Relaxed structures from a DFT study of the asymmetric 35.4° grain boundary (1 -4 1)/(-11 -4 5) (Σ27) in fcc Rh

They can include metastable forms and reference structures, such as a clean host or a free molecule. Learned potentials proposed many of the starting structures, and made any amorphous part.

A form of the boundary (Rh222), relaxed in r2SCAN:
222
Lattice="8.0623 0 -0.0015 2.6874 11.4019 -0.004 0.395 1.1739 33.8284" pbc="T T T"
Rh 1.344 5.701 0
Rh 6.723 5.709 0.017
Rh 2.685 1.286 0.496
Rh 5.372 1.27 0.458
Rh 8.066 1.272 0.457
Rh 6.715 8.225 0.849
Rh 4.024 8.22 0.862
Rh 9.401 8.227 0.878
Rh 2.688 3.815 1.376
Rh 5.379 3.811 1.379
Rh 8.084 3.799 1.36
Rh 4.031 10.77 1.776
Rh 6.723 10.76 1.761
Rh 9.394 10.775 1.772
Rh 2.676 6.328 2.239
Rh 5.366 6.33 2.236
Rh 8.064 6.328 2.247
Rh 1.353 1.921 2.737
Rh 4.037 1.903 2.727
Rh 6.715 1.917 2.696
Rh 5.381 8.846 3.075
Rh 8.038 8.846 3.081
Rh 2.673 8.851 3.095
Rh 1.368 4.443 3.645
Rh 4.007 4.422 3.613
Rh 6.758 4.411 3.584
Rh 5.399 11.402 3.994
Rh 8.051 11.415 4.01
Rh 10.721 11.39 3.99
Rh 3.973 6.962 4.473
Rh 6.738 6.969 4.464
Rh 9.424 6.958 4.551
Rh 8.04 2.535 4.978
Rh 2.721 2.557 5.049
Rh 5.395 2.552 5.003
Rh 4.046 9.5 5.241
Rh 6.695 9.509 5.342
Rh 9.324 9.478 5.258
Rh 5.397 5.097 5.668
Rh 8.106 5.092 5.859
Rh 2.686 5.116 6.001
Rh 1.357 0.626 6.096
Rh 6.721 0.606 6.245
Rh 4.065 0.653 6.349
Rh 5.299 7.671 6.577
Rh 8.016 7.637 6.715
Rh 1.145 2.979 7.304
Rh 2.614 9.879 7.257
Rh 4.039 3.082 7.352
Rh 5.494 10.11 7.646
Rh 8.066 10.103 7.567
Rh 6.638 4.14 7.687
Rh 2.472 7.328 7.709
Rh 4.57 5.659 7.939
Rh 6.91 1.798 8.421
Rh 1.05 0.41 8.508
Rh 2.374 4.771 8.725
Rh 8.219 6.204 8.788
Rh 6.03 7.753 9.009
Rh 4.606 0.79 9.157
Rh 3.764 9.167 9.321
Rh 9.607 10.758 9.458
Rh 2.499 2.29 9.566
Rh 8.257 3.72 9.733
Rh 6.032 5.215 9.961
Rh 3.76 6.711 10.104
Rh 9.561 8.133 10.122
Rh 7.359 9.68 10.244
Rh 5.157 11.136 10.502
Rh 8.232 1.255 10.722
Rh 5.956 2.673 10.746
Rh 3.793 4.166 10.941
Rh 1.522 5.633 11.071
Rh 7.371 7.142 11.213
Rh 5.161 8.602 11.433
Rh 2.885 10.079 11.597
Rh 8.685 11.584 11.72
Rh 3.787 1.626 11.813
Rh 1.547 3.116 11.988
Rh 7.359 4.583 12.141
Rh 5.13 6.069 12.302
Rh 2.864 7.544 12.444
Rh 8.692 9.022 12.543
Rh 6.477 10.508 12.727
Rh 1.544 0.585 12.887
Rh 7.346 2.075 13.056
Rh 5.114 3.538 13.171
Rh 2.882 5.017 13.325
Rh 8.7 6.486 13.474
Rh 6.482 7.968 13.64
Rh 4.233 9.445 13.789
Rh 10.04 10.926 13.929
Rh 5.116 1.009 14.09
Rh 2.888 2.479 14.219
Rh 8.709 3.957 14.377
Rh 6.467 5.436 14.528
Rh 4.217 6.923 14.673
Rh 10.033 8.394 14.816
Rh 7.818 9.87 14.983
Rh 5.575 11.343 15.114
Rh 0.638 1.428 15.261
Rh 6.462 2.91 15.437
Rh 4.226 4.386 15.569
Rh 1.987 5.859 15.708
Rh 7.813 7.336 15.879
Rh 5.573 8.812 16.018
Rh 3.321 10.295 16.157
Rh 9.152 11.779 16.331
Rh 4.223 1.851 16.47
Rh 1.986 3.323 16.606
Rh 7.815 4.803 16.768
Rh 5.569 6.283 16.914
Rh 3.324 7.762 17.061
Rh 9.153 9.243 17.222
Rh 6.915 10.715 17.359
Rh 1.986 0.786 17.497
Rh 7.817 2.271 17.672
Rh 5.565 3.753 17.811
Rh 3.325 5.229 17.949
Rh 9.151 6.706 18.121
Rh 6.913 8.18 18.26
Rh 4.676 9.655 18.391
Rh 10.5 11.138 18.568
Rh 5.563 1.222 18.715
Rh 3.32 2.695 18.846
Rh 1.106 4.171 19.012
Rh 6.921 5.642 19.156
Rh 4.671 7.13 19.301
Rh 2.429 8.608 19.452
Rh 8.251 10.086 19.61
Rh 6.022 11.556 19.739
Rh 1.098 1.639 19.9
Rh 6.905 3.12 20.039
Rh 4.656 4.598 20.189
Rh 2.438 6.079 20.355
Rh 8.257 7.548 20.504
Rh 6.024 9.028 20.658
Rh 3.793 10.49 20.773
Rh 9.594 11.98 20.942
Rh 4.662 2.057 21.102
Rh 2.447 3.543 21.286
Rh 8.274 5.021 21.385
Rh 6.009 6.496 21.527
Rh 3.779 7.982 21.688
Rh 9.592 9.449 21.841
Rh 7.352 10.939 22.016
Rh 2.453 0.981 22.109
Rh 8.253 2.487 22.232
Rh 5.977 3.964 22.396
Rh 3.767 5.423 22.616
Rh 9.617 6.932 22.758
Rh 7.346 8.4 22.887
Rh 5.182 9.892 23.083
Rh 2.906 11.31 23.107
Rh 5.981 1.429 23.327
Rh 3.78 2.885 23.585
Rh 1.578 4.433 23.707
Rh 7.378 5.855 23.725
Rh 5.106 7.35 23.867
Rh 2.881 8.845 24.095
Rh 8.639 10.276 24.263
Rh 1.531 1.807 24.37
Rh 7.374 3.398 24.508
Rh 6.532 11.776 24.672
Rh 5.109 4.812 24.82
Rh 2.919 6.361 25.041
Rh 8.764 7.795 25.104
Rh 10.088 12.156 25.321
Rh 4.228 10.768 25.408
Rh 6.569 6.906 25.89
Rh 8.667 5.237 26.12
Rh 4.5 8.425 26.142
Rh 5.644 2.455 26.183
Rh 3.072 2.462 26.262
Rh 7.099 9.483 26.477
Rh 9.993 9.587 26.525
Rh 8.525 2.686 26.571
Rh 3.123 4.928 27.114
Rh 5.84 4.895 27.252
Rh 7.073 11.912 27.48
Rh 4.417 11.959 27.584
Rh 9.781 11.94 27.733
Rh 8.452 7.449 27.828
Rh 3.033 7.473 27.97
Rh 5.741 7.468 28.161
Rh 4.444 3.057 28.487
Rh 1.814 3.087 28.571
Rh 7.092 3.066 28.587
Rh 5.743 10.013 28.826
Rh 8.417 10.008 28.78
Rh 3.098 10.03 28.85
Rh 1.714 5.607 29.278
Rh 4.401 5.597 29.364
Rh 7.166 5.604 29.356
Rh 0.417 1.175 29.839
Rh 3.087 1.15 29.818
Rh 5.74 1.163 29.835
Rh 7.131 8.144 30.215
Rh 9.771 8.122 30.184
Rh 4.38 8.155 30.244
Rh 3.1 3.72 30.748
Rh 8.465 3.714 30.734
Rh 5.757 3.72 30.753
Rh 4.423 10.649 31.132
Rh 9.785 10.644 31.092
Rh 7.101 10.663 31.102
Rh 3.074 6.238 31.582
Rh 5.772 6.235 31.593
Rh 8.462 6.237 31.59
Rh 1.744 1.79 32.057
Rh 4.415 1.806 32.068
Rh 7.108 1.795 32.053
Rh 5.759 8.755 32.45
Rh 3.054 8.767 32.469
Rh 8.45 8.75 32.453
Rh 1.737 4.338 32.951
Rh 4.423 4.34 32.98
Rh 7.114 4.346 32.967
Rh 8.453 11.28 33.333
Rh 3.072 11.294 33.372
Rh 5.766 11.295 33.371
Rh 4.416 6.856 33.811

A form of the boundary (Rh200), relaxed in r2SCAN:
200
Lattice="8.0623 0 -0.0088 2.6874 11.4019 0.0016 1.3468 -4.3766 30.5757" pbc="T T T"
Rh 3.36 3.482 0.215
Rh 6.051 3.471 0.162
Rh 8.721 3.473 0.205
Rh 4.708 10.446 0.673
Rh 10.1 10.443 0.669
Rh 7.396 10.462 0.676
Rh 3.36 6.025 1.144
Rh 6.052 6.02 1.11
Rh 8.714 6.024 1.107
Rh 2.022 1.57 1.569
Rh 4.688 1.583 1.56
Rh 7.412 1.569 1.564
Rh 6.056 8.563 2.05
Rh 8.721 8.553 2.012
Rh 3.369 8.551 2.08
Rh 1.969 4.095 2.412
Rh 4.724 4.103 2.425
Rh 7.368 4.098 2.418
Rh 0.707 -0.344 2.942
Rh 3.349 -0.316 2.912
Rh 6.095 -0.348 2.879
Rh 1.925 6.673 3.342
Rh 7.366 6.643 3.401
Rh 4.77 6.666 3.365
Rh 6.065 2.227 3.69
Rh 8.77 2.198 3.833
Rh 3.372 2.271 3.91
Rh 7.41 9.197 4.31
Rh 10.049 9.196 4.309
Rh 3.32 4.862 4.435
Rh 4.755 9.213 4.381
Rh 8.582 4.66 4.644
Rh 5.97 4.692 4.883
Rh 4.75 0.302 4.974
Rh 7.49 0.318 5.115
Rh 2.084 0.324 5.254
Rh 3.375 7.295 5.426
Rh 8.72 7.284 5.622
Rh 6.107 7.344 5.706
Rh 6.174 2.297 6.165
Rh 1.35 2.564 6.4
Rh 3.867 3.514 6.363
Rh 1.9 5.196 6.586
Rh 3.185 9.745 6.631
Rh 6.127 9.815 6.706
Rh 6.004 -0.402 7.07
Rh 3.927 1.15 7.199
Rh 7.568 4.282 7.236
Rh 5.264 5.656 7.389
Rh 8.939 8.636 7.739
Rh 3.088 7.193 7.812
Rh 1.75 0.231 8.02
Rh 7.61 1.689 8.195
Rh 5.378 3.186 8.429
Rh 6.658 7.663 8.538
Rh 3.157 4.645 8.65
Rh 8.908 6.175 8.701
Rh 4.511 9.151 8.884
Rh 7.608 -0.822 9.08
Rh 5.355 0.65 9.316
Rh 3.098 2.144 9.448
Rh 8.94 3.593 9.492
Rh 6.704 5.13 9.638
Rh 4.497 6.595 9.857
Rh 10.269 8.084 10.03
Rh 8.015 9.519 10.098
Rh 3.138 -0.401 10.266
Rh 8.946 1.075 10.424
Rh 6.713 2.567 10.61
Rh 4.486 4.037 10.807
Rh 2.215 5.522 10.916
Rh 8.031 7.019 11.029
Rh 5.816 8.474 11.131
Rh 0.89 -1.443 11.324
Rh 6.71 0.027 11.485
Rh 4.466 1.506 11.656
Rh 2.207 2.989 11.793
Rh 8.037 4.469 11.904
Rh 5.815 5.956 12.075
Rh 3.565 7.434 12.227
Rh 9.377 8.913 12.388
Rh 4.459 -1.028 12.51
Rh 2.231 0.455 12.679
Rh 8.056 1.924 12.826
Rh 5.819 3.412 12.995
Rh 3.557 4.901 13.132
Rh 9.379 6.377 13.278
Rh 7.147 7.852 13.426
Rh 4.917 9.318 13.553
Rh 8.057 -0.602 13.722
Rh 5.807 0.878 13.868
Rh 3.568 2.365 14.033
Rh 9.384 3.834 14.168
Rh 7.155 5.311 14.313
Rh 4.908 6.794 14.467
Rh 10.725 8.28 14.612
Rh 5.807 -1.649 14.775
Rh 3.575 -0.181 14.911
Rh 9.404 1.294 15.062
Rh 7.152 2.771 15.219
Rh 4.911 4.266 15.36
Rh 2.66 5.743 15.517
Rh 8.489 7.219 15.668
Rh 6.257 8.687 15.804
Rh 1.339 -1.243 15.966
Rh 7.156 0.244 16.112
Rh 4.908 1.726 16.266
Rh 2.679 3.204 16.411
Rh 8.495 4.672 16.546
Rh 6.257 6.16 16.711
Rh 4.006 7.64 16.856
Rh 7.146 -2.281 17.025
Rh 4.916 -0.814 17.153
Rh 2.685 0.66 17.301
Rh 8.506 2.136 17.447
Rh 6.244 3.625 17.584
Rh 4.007 5.114 17.753
Rh 9.832 6.582 17.899
Rh 7.604 8.065 18.069
Rh 2.686 -1.876 18.191
Rh 8.498 -0.396 18.352
Rh 6.248 1.081 18.503
Rh 4.026 2.568 18.674
Rh 9.856 4.048 18.786
Rh 7.597 5.531 18.923
Rh 5.353 7.011 19.094
Rh 11.173 8.481 19.255
Rh 6.247 -1.437 19.448
Rh 4.032 0.019 19.55
Rh 9.848 1.516 19.663
Rh 7.577 3 19.772
Rh 5.351 4.471 19.969
Rh 3.117 5.963 20.155
Rh 8.925 7.438 20.313
Rh 4.049 -2.481 20.481
Rh 1.794 -1.046 20.549
Rh 7.566 0.443 20.722
Rh 5.359 1.908 20.941
Rh 3.123 3.444 21.087
Rh 8.965 4.893 21.131
Rh 6.709 6.387 21.263
Rh 4.455 7.86 21.499
Rh 7.552 -2.114 21.695
Rh 3.155 0.862 21.878
Rh 8.906 2.393 21.928
Rh 5.405 -0.625 22.041
Rh 6.686 3.852 22.149
Rh 4.454 5.348 22.384
Rh 10.314 6.807 22.559
Rh 3.124 -1.599 22.84
Rh 8.975 -0.156 22.767
Rh 6.799 1.381 23.19
Rh 4.495 2.755 23.343
Rh 8.136 5.888 23.38
Rh 6.059 7.439 23.509
Rh 5.937 -2.778 23.873
Rh 8.878 -2.707 23.948
Rh 10.164 1.842 23.993
Rh 8.197 3.524 24.216
Rh 10.713 4.473 24.179
Rh 5.89 4.74 24.414
Rh 5.956 -0.307 24.872
Rh 3.344 -0.246 24.957
Rh 8.688 -0.258 25.153
Rh 9.98 6.713 25.325
Rh 4.574 6.719 25.464
Rh 7.313 6.735 25.604
Rh 6.093 2.345 25.696
Rh 3.481 2.377 25.935
Rh 8.743 2.175 26.144
Rh 7.308 -2.176 26.198
Rh 2.014 -2.159 26.27
Rh 4.654 -2.159 26.269
Rh 3.293 4.84 26.746
Rh 8.691 4.767 26.669
Rh 5.999 4.81 26.889
Rh 4.697 0.394 27.178
Rh 7.293 0.371 27.214
Rh 10.139 0.364 27.237
Rh 11.356 7.382 27.636
Rh 5.969 7.386 27.699
Rh 8.714 7.353 27.667
Rh 4.696 2.939 28.161
Rh 7.339 2.934 28.154
Rh 10.095 2.942 28.167
Rh 6.007 -1.525 28.529
Rh 8.694 -1.513 28.499
Rh 3.342 -1.516 28.567
Rh 4.651 5.468 29.014
Rh 7.375 5.454 29.019
Rh 10.041 5.467 29.01
Rh 8.704 1.012 29.434
Rh 3.349 1.013 29.472
Rh 6.011 1.017 29.469
Rh 1.963 -3.405 29.91
Rh 4.667 -3.425 29.903
Rh 7.355 -3.409 29.906
Rh 3.342 3.564 30.374
Rh 6.012 3.566 30.416
Rh 8.703 3.555 30.363

A form of the boundary (Rh205), relaxed in r2SCAN:
205
Lattice="8.0623 0 0.0037 2.6874 11.4019 -0.0064 -2.0919 2.5233 31.3232" pbc="T T T"
Rh 2.019 3.454 0.135
Rh 4.703 3.461 0.186
Rh 7.394 3.463 0.175
Rh 3.365 10.461 0.704
Rh 6.062 10.452 0.687
Rh 8.73 10.46 0.708
Rh 2.021 6.023 1.104
Rh 4.694 6.033 1.108
Rh 7.391 6.031 1.127
Rh 0.661 1.564 1.527
Rh 3.371 1.56 1.545
Rh 6.048 1.567 1.557
Rh 2.023 8.584 2.085
Rh 4.698 8.566 2.06
Rh 7.386 8.567 2.106
Rh 3.345 4.09 2.38
Rh 6.033 4.104 2.392
Rh 8.745 4.094 2.376
Rh 4.733 11.06 2.922
Rh 7.403 11.075 2.989
Rh 10.065 11.088 2.964
Rh 5.999 6.644 3.338
Rh 8.777 6.665 3.347
Rh 3.341 6.674 3.371
Rh 2.041 2.22 3.689
Rh 4.739 2.2 3.808
Rh 7.381 2.239 3.8
Rh 3.361 9.234 4.423
Rh 5.997 9.194 4.351
Rh 8.752 9.201 4.404
Rh 7.417 4.771 4.5
Rh 1.976 4.716 4.628
Rh 4.601 4.676 4.562
Rh 0.749 0.432 5.013
Rh 6.113 11.814 5.249
Rh 8.776 11.778 5.308
Rh 7.394 7.251 5.449
Rh 4.683 7.192 5.598
Rh 2.044 7.23 5.692
Rh 2.224 2.628 6.177
Rh 7.512 3.009 6.33
Rh 4.895 2.646 6.444
Rh 5.953 5.084 6.569
Rh 7.099 9.582 6.669
Rh 1.875 9.616 6.765
Rh 3.34 5.031 6.875
Rh 0.767 5.277 6.992
Rh 4.558 10.695 6.999
Rh -0.203 0.751 7.29
Rh 4.799 8.37 7.784
Rh 7.025 7.01 7.853
Rh 8.315 11.411 8.049
Rh 3.375 1.367 8.135
Rh 1.132 2.907 8.409
Rh 2.46 7.287 8.368
Rh 7.023 4.37 8.681
Rh 4.808 5.922 8.778
Rh 8.458 8.894 8.918
Rh 6.138 10.308 9.088
Rh 3.904 11.754 9.315
Rh 7 1.885 9.44
Rh 4.741 3.292 9.384
Rh 2.54 4.846 9.574
Rh 8.416 6.343 9.865
Rh 6.11 7.84 10.064
Rh 3.832 9.243 10.106
Rh 1.662 10.748 10.29
Rh 7.465 12.226 10.414
Rh 2.55 2.312 10.56
Rh 0.343 3.789 10.794
Rh 6.131 5.262 10.938
Rh 3.872 6.752 11.045
Rh 1.666 8.208 11.161
Rh 7.485 9.7 11.338
Rh 5.234 11.156 11.494
Rh 0.314 1.247 11.653
Rh 6.111 2.728 11.778
Rh 3.876 4.197 11.87
Rh 1.663 5.693 12.074
Rh 7.477 7.17 12.238
Rh 5.215 8.647 12.402
Rh 2.986 10.117 12.522
Rh 8.816 11.601 12.678
Rh 3.885 1.665 12.812
Rh 1.665 3.154 12.984
Rh 7.477 4.632 13.143
Rh 5.223 6.104 13.277
Rh 2.99 7.588 13.434
Rh 8.823 9.059 13.567
Rh 6.579 10.541 13.723
Rh 4.334 12.025 13.867
Rh -0.594 2.107 14.027
Rh 5.22 3.571 14.158
Rh 3.002 5.046 14.311
Rh 0.761 6.53 14.472
Rh 6.567 8.011 14.613
Rh 4.332 9.496 14.778
Rh 2.099 10.965 14.917
Rh 7.923 12.439 15.058
Rh 2.993 2.514 15.219
Rh 0.756 4.002 15.375
Rh 6.569 5.472 15.505
Rh 4.336 6.952 15.663
Rh 2.103 8.432 15.821
Rh 7.916 9.903 15.951
Rh 5.679 11.391 16.107
Rh 0.749 1.465 16.268
Rh 6.573 2.94 16.408
Rh 4.34 4.409 16.548
Rh 2.105 5.893 16.713
Rh 7.911 7.375 16.854
Rh 5.67 8.858 17.014
Rh 3.452 10.333 17.167
Rh 9.266 11.798 17.299
Rh 4.338 1.879 17.459
Rh 2.093 3.363 17.602
Rh -0.151 4.845 17.759
Rh 5.682 6.316 17.892
Rh 3.449 7.8 18.049
Rh 1.196 9.272 18.183
Rh 7.007 10.75 18.342
Rh 4.787 12.239 18.514
Rh -0.144 2.303 18.648
Rh 5.687 3.787 18.803
Rh 3.457 5.257 18.924
Rh 1.196 6.734 19.088
Rh 7.01 8.212 19.252
Rh 4.796 9.708 19.456
Rh 2.561 11.176 19.547
Rh 8.358 12.657 19.672
Rh 3.438 2.748 19.832
Rh 1.187 4.205 19.988
Rh 7.006 5.696 20.165
Rh 4.8 7.152 20.28
Rh 2.541 8.642 20.387
Rh 8.33 10.116 20.532
Rh 6.123 11.592 20.766
Rh 3.895 13.081 20.905
Rh -1.052 3.157 21.032
Rh 4.84 4.661 21.22
Rh 2.562 6.064 21.262
Rh 0.256 7.562 21.461
Rh 6.132 9.059 21.751
Rh 3.932 10.612 21.941
Rh 1.672 12.019 21.886
Rh 4.769 2.15 22.011
Rh 2.534 3.597 22.238
Rh 0.214 5.011 22.408
Rh 3.865 7.982 22.548
Rh 1.65 9.534 22.645
Rh 7.54 10.997 22.916
Rh 6.212 6.618 22.958
Rh 5.298 12.537 23.191
Rh 0.358 2.493 23.277
Rh 3.873 5.534 23.541
Rh 1.647 6.895 23.472
Rh 8.876 13.153 24.036
Rh 4.114 3.209 24.326
Rh 7.905 8.627 24.333
Rh 5.332 8.873 24.451
Rh 6.797 4.288 24.56
Rh 1.574 4.322 24.657
Rh 2.719 8.82 24.756
Rh 3.778 11.259 24.882
Rh 1.16 10.895 24.996
Rh 6.449 11.276 25.149
Rh 6.628 6.674 25.634
Rh 3.989 6.712 25.728
Rh 1.279 6.653 25.876
Rh -0.104 2.126 26.018
Rh 5.247 13.493 26.07
Rh 7.923 13.472 26.313
Rh 6.697 9.189 26.698
Rh 1.255 9.133 26.826
Rh 4.071 9.228 26.763
Rh -0.08 4.703 26.922
Rh 5.311 4.67 26.903
Rh 2.676 4.71 26.974
Rh 1.291 11.666 27.526
Rh 3.933 11.704 27.518
Rh 6.631 11.685 27.636
Rh -0.104 7.239 27.979
Rh 5.331 7.23 27.955
Rh 2.673 7.261 27.988
Rh 1.27 2.829 28.337
Rh -1.393 2.816 28.361
Rh 3.94 2.844 28.404
Rh -0.073 9.81 28.949
Rh 2.639 9.8 28.934
Rh 5.327 9.815 28.946
Rh 1.286 5.337 29.22
Rh 6.649 5.321 29.241
Rh 3.974 5.339 29.265
Rh 2.624 12.337 29.769
Rh 5.301 12.344 29.781
Rh 8.011 12.34 29.799
Rh 1.281 7.874 30.199
Rh 3.978 7.871 30.218
Rh 6.651 7.881 30.222
Rh -0.057 3.444 30.618
Rh 5.308 3.443 30.622
Rh 2.61 3.452 30.639
Rh 3.969 10.443 31.14
Rh 1.278 10.441 31.151
Rh 6.653 10.451 31.191
